Relaxed structures from a DFT study of the reaction Cl* + SiH3* → SiH3Cl (ligand's removal by a reducing agent's fragment; following SiH3Cl → SiH3* + Cl*; the grafted Si is bonded to three Mo of the surface) on bare Mo(110)

They can include metastable forms and reference structures, such as a clean host or a free molecule. Learned potentials proposed many of the starting structures, and made any amorphous part.

A slab (ClH3Mo64Si), relaxed in r2SCAN+rVV10 with the first 32 atoms held:
69
Lattice="10.8912 0 0 -3.6304 10.2683 0 0 0 22.5" pbc="T T F"
Mo 0.908 1.284 6
Mo 3.63 1.284 6
Mo 6.353 1.284 6
Mo 9.076 1.284 6
Mo 0 3.851 6
Mo 2.723 3.851 6
Mo 5.446 3.851 6
Mo 8.168 3.851 6
Mo -0.908 6.418 6
Mo 1.815 6.418 6
Mo 4.538 6.418 6
Mo 7.261 6.418 6
Mo -1.815 8.985 6
Mo 0.908 8.985 6
Mo 3.63 8.985 6
Mo 6.353 8.985 6
Mo 0 0 8.223
Mo 2.723 0 8.223
Mo 5.446 0 8.223
Mo 8.168 0 8.223
Mo -0.908 2.567 8.223
Mo 1.815 2.567 8.223
Mo 4.538 2.567 8.223
Mo 7.261 2.567 8.223
Mo -1.815 5.134 8.223
Mo 0.908 5.134 8.223
Mo 3.63 5.134 8.223
Mo 6.353 5.134 8.223
Mo -2.723 7.701 8.223
Mo 0 7.701 8.223
Mo 2.723 7.701 8.223
Mo 5.446 7.701 8.223
Mo 0.887 1.282 10.444
Mo 6.344 1.259 10.423
Mo 8.162 3.86 10.434
Mo -0.879 6.439 10.418
Mo 4.549 6.43 10.441
Mo 3.634 8.98 10.449
Mo 3.615 1.29 10.474
Mo 9.066 1.293 10.46
Mo 0.003 3.846 10.463
Mo 5.443 3.842 10.471
Mo 2.724 3.853 10.471
Mo 1.823 6.412 10.456
Mo 7.276 6.432 10.45
Mo -1.818 8.988 10.466
Mo 0.915 8.992 10.454
Mo 6.35 8.99 10.454
Mo -0.007 0.022 12.589
Mo 4.591 2.508 12.602
Mo 7.259 2.536 12.623
Mo -0.865 2.567 12.625
Mo 1.764 2.587 12.634
Mo -1.796 5.141 12.589
Mo 0.837 5.172 12.605
Mo 3.595 5.155 12.645
Mo -0.01 7.689 12.58
Mo 2.727 7.674 12.585
Mo 5.425 7.729 12.605
Mo 8.147 7.707 12.587
Mo -0.908 10.243 12.579
Mo 4.548 10.245 12.592
Mo 1.803 10.259 12.573
Mo 6.288 5.212 12.65
H 7.148 2.63 14.461
Cl 3.278 3.443 14.518
Si 7.765 4.196 14.482
H 6.277 5.041 14.488
H 7.934 4.215 15.958

A slab (ClH3Mo64Si), relaxed in r2SCAN+rVV10 with the first 32 atoms held:
69
Lattice="10.8912 0 0 -3.6304 10.2683 0 0 0 22.5" pbc="T T F"
Mo 0.908 1.284 6
Mo 3.63 1.284 6
Mo 6.353 1.284 6
Mo 9.076 1.284 6
Mo 0 3.851 6
Mo 2.723 3.851 6
Mo 5.446 3.851 6
Mo 8.168 3.851 6
Mo -0.908 6.418 6
Mo 1.815 6.418 6
Mo 4.538 6.418 6
Mo 7.261 6.418 6
Mo -1.815 8.985 6
Mo 0.908 8.985 6
Mo 3.63 8.985 6
Mo 6.353 8.985 6
Mo 0 0 8.223
Mo 2.723 0 8.223
Mo 5.446 0 8.223
Mo 8.168 0 8.223
Mo -0.908 2.567 8.223
Mo 1.815 2.567 8.223
Mo 4.538 2.567 8.223
Mo 7.261 2.567 8.223
Mo -1.815 5.134 8.223
Mo 0.908 5.134 8.223
Mo 3.63 5.134 8.223
Mo 6.353 5.134 8.223
Mo -2.723 7.701 8.223
Mo 0 7.701 8.223
Mo 2.723 7.701 8.223
Mo 5.446 7.701 8.223
Mo 3.627 1.291 10.435
Mo 2.73 3.862 10.446
Mo 5.479 3.872 10.422
Mo 8.167 3.864 10.44
Mo -1.821 8.959 10.431
Mo 0.913 1.268 10.452
Mo 6.354 1.281 10.479
Mo 9.064 1.293 10.467
Mo 0.006 3.846 10.462
Mo -0.903 6.412 10.454
Mo 1.813 6.422 10.455
Mo 4.537 6.42 10.454
Mo 7.266 6.427 10.458
Mo 0.887 8.987 10.45
Mo 3.623 8.994 10.471
Mo 6.348 8.986 10.452
Mo 10.873 0.009 12.571
Mo 4.509 2.62 12.569
Mo 9.977 2.575 12.582
Mo 3.621 5.137 12.594
Mo 6.341 5.102 12.577
Mo 9.068 5.125 12.583
Mo 0.882 5.169 12.606
Mo 0.024 7.676 12.599
Mo 2.717 7.704 12.58
Mo 5.435 7.698 12.591
Mo 8.163 7.696 12.565
Mo -0.883 10.231 12.62
Mo 4.603 10.213 12.628
Mo 5.438 0.023 12.672
Mo 1.745 2.617 12.677
Mo 7.213 2.573 12.651
H 2.611 0.04 14.455
Si 3.237 1.609 14.478
H 1.738 2.43 14.514
Cl 7.025 0.871 14.562
H 3.453 1.617 15.948

A slab (ClH3Mo64Si), relaxed in r2SCAN+rVV10 with the first 32 atoms held:
69
Lattice="10.8912 0 0 -3.6304 10.2683 0 0 0 22.5" pbc="T T F"
Mo 0.908 1.284 6
Mo 3.63 1.284 6
Mo 6.353 1.284 6
Mo 9.076 1.284 6
Mo 0 3.851 6
Mo 2.723 3.851 6
Mo 5.446 3.851 6
Mo 8.168 3.851 6
Mo -0.908 6.418 6
Mo 1.815 6.418 6
Mo 4.538 6.418 6
Mo 7.261 6.418 6
Mo -1.815 8.985 6
Mo 0.908 8.985 6
Mo 3.63 8.985 6
Mo 6.353 8.985 6
Mo 0 0 8.223
Mo 2.723 0 8.223
Mo 5.446 0 8.223
Mo 8.168 0 8.223
Mo -0.908 2.567 8.223
Mo 1.815 2.567 8.223
Mo 4.538 2.567 8.223
Mo 7.261 2.567 8.223
Mo -1.815 5.134 8.223
Mo 0.908 5.134 8.223
Mo 3.63 5.134 8.223
Mo 6.353 5.134 8.223
Mo -2.723 7.701 8.223
Mo 0 7.701 8.223
Mo 2.723 7.701 8.223
Mo 5.446 7.701 8.223
Mo 3.62 1.244 10.422
Mo 2.715 3.839 10.446
Mo 5.438 3.851 10.435
Mo 8.16 3.869 10.449
Mo 7.282 6.431 10.431
Mo 0.894 8.981 10.44
Mo 0.904 1.284 10.455
Mo 6.355 1.283 10.48
Mo 9.065 1.287 10.471
Mo -0.005 3.851 10.455
Mo -0.9 6.415 10.454
Mo 1.823 6.413 10.462
Mo 4.554 6.418 10.452
Mo -1.823 8.976 10.459
Mo 3.617 8.993 10.468
Mo 6.349 8.989 10.451
Mo -0.001 0.011 12.59
Mo 2.749 0.022 12.577
Mo 1.81 2.576 12.595
Mo 4.478 2.576 12.569
Mo 9.978 2.572 12.58
Mo -1.783 5.119 12.598
Mo 0.867 5.147 12.607
Mo 6.396 5.122 12.62
Mo -2.72 7.708 12.565
Mo 0.007 7.712 12.583
Mo 2.714 7.704 12.583
Mo 5.432 7.713 12.571
Mo 4.612 10.225 12.628
Mo 5.425 0.044 12.65
Mo 7.237 2.564 12.672
Mo 3.56 5.183 12.677
Si 5.006 4.111 14.478
H 3.731 5.25 14.514
H 6.276 5.224 14.455
Cl 6.965 0.783 14.563
H 5.069 3.91 15.95

A slab (ClH3Mo64Si), relaxed in r2SCAN+rVV10 with the first 32 atoms held:
69
Lattice="10.8912 0 0 -3.6304 10.2683 0 0 0 22.5" pbc="T T F"
Mo 0.908 1.284 6
Mo 3.63 1.284 6
Mo 6.353 1.284 6
Mo 9.076 1.284 6
Mo 0 3.851 6
Mo 2.723 3.851 6
Mo 5.446 3.851 6
Mo 8.168 3.851 6
Mo -0.908 6.418 6
Mo 1.815 6.418 6
Mo 4.538 6.418 6
Mo 7.261 6.418 6
Mo -1.815 8.985 6
Mo 0.908 8.985 6
Mo 3.63 8.985 6
Mo 6.353 8.985 6
Mo 0 0 8.223
Mo 2.723 0 8.223
Mo 5.446 0 8.223
Mo 8.168 0 8.223
Mo -0.908 2.567 8.223
Mo 1.815 2.567 8.223
Mo 4.538 2.567 8.223
Mo 7.261 2.567 8.223
Mo -1.815 5.134 8.223
Mo 0.908 5.134 8.223
Mo 3.63 5.134 8.223
Mo 6.353 5.134 8.223
Mo -2.723 7.701 8.223
Mo 0 7.701 8.223
Mo 2.723 7.701 8.223
Mo 5.446 7.701 8.223
Mo -0.013 3.832 10.423
Mo 5.455 3.862 10.438
Mo 1.827 6.407 10.423
Mo 7.264 6.417 10.449
Mo -1.814 8.967 10.433
Mo 3.642 9.005 10.426
Mo 0.918 1.276 10.47
Mo 3.629 1.285 10.462
Mo 6.343 1.29 10.465
Mo 9.076 1.285 10.457
Mo 2.723 3.839 10.471
Mo 8.166 3.855 10.461
Mo -0.901 6.416 10.464
Mo 4.543 6.426 10.458
Mo 0.906 8.98 10.467
Mo 6.36 8.984 10.463
Mo 8.174 0.007 12.582
Mo 1.747 2.597 12.614
Mo 4.558 2.555 12.635
Mo 7.241 2.57 12.59
Mo 9.987 2.552 12.58
Mo 0.9 5.126 12.631
Mo 3.686 5.123 12.641
Mo 6.358 5.136 12.597
Mo 9.067 5.137 12.589
Mo -2.716 7.7 12.587
Mo 2.721 7.708 12.634
Mo 5.473 7.682 12.582
Mo -0.043 7.752 12.594
Mo -0.878 10.247 12.624
Mo 1.876 10.237 12.591
Mo 7.245 10.265 12.577
H 0.641 5.485 14.422
H 2.363 7.839 14.434
Cl 3.079 1.678 14.525
Si 2.22 6.132 14.517
H 2.221 6.125 16.002
